Relaxed structures from a DFT study of gaseous HfCp(NH2); name: amido(cyclopentadienyl)hafnium

They can include metastable forms and fragments. An ion may have rearranged or come apart. Learned potentials proposed many of the starting structures.

The neutral form of HfCp(NH2) (5 C, 7 H, 1 Hf and 1 N atoms, singlet), relaxed in ωB97X-D3(BJ):
14
pbc="F F F"
Hf 0.791 -0.676 0.289
C -0.171 1.124 -1.217
C -0.19 1.667 0.093
C -1.117 0.923 0.862
C -1.662 -0.088 0.036
C -1.079 0.037 -1.253
H 0.431 1.486 -2.051
H 0.396 2.517 0.442
H -1.361 1.096 1.911
H -2.412 -0.822 0.331
H -1.306 -0.582 -2.121
N 2.269 -1.976 0.794
H 3.208 -1.721 1.074
H 2.205 -2.986 0.811

The cation of HfCp(NH2) (5 C, 7 H, 1 Hf and 1 N atoms, charge +1, doublet), relaxed in ωB97X-D3(BJ):
14
pbc="F F F"
Hf 0.402 -0.793 0.884
C 0.096 0.598 -1.013
C -0.025 1.458 0.119
C -1.228 1.114 0.798
C -1.835 0.04 0.108
C -1.017 -0.295 -1.007
H 0.893 0.625 -1.757
H 0.652 2.271 0.386
H -1.61 1.601 1.698
H -2.772 -0.453 0.378
H -1.23 -1.062 -1.753
N 2.196 -1.571 0.506
H 3.092 -1.137 0.713
H 2.386 -2.394 -0.061

The anion of HfCp(NH2) (5 C, 7 H, 1 Hf and 1 N atoms, charge -1, doublet), relaxed in ωB97X-D3(BJ):
14
pbc="F F F"
Hf 0.797 0.404 0.605
C -0.113 -0.557 -1.467
C -0.926 0.594 -1.21
C -1.719 0.317 -0.066
C -1.411 -0.983 0.385
C -0.424 -1.534 -0.468
H 0.551 -0.699 -2.32
H -0.959 1.506 -1.806
H -2.414 1.007 0.413
H -1.824 -1.46 1.275
H 0.006 -2.533 -0.388
N 2.514 1.163 1.475
H 2.464 1.505 2.431
H 3.461 1.269 1.139
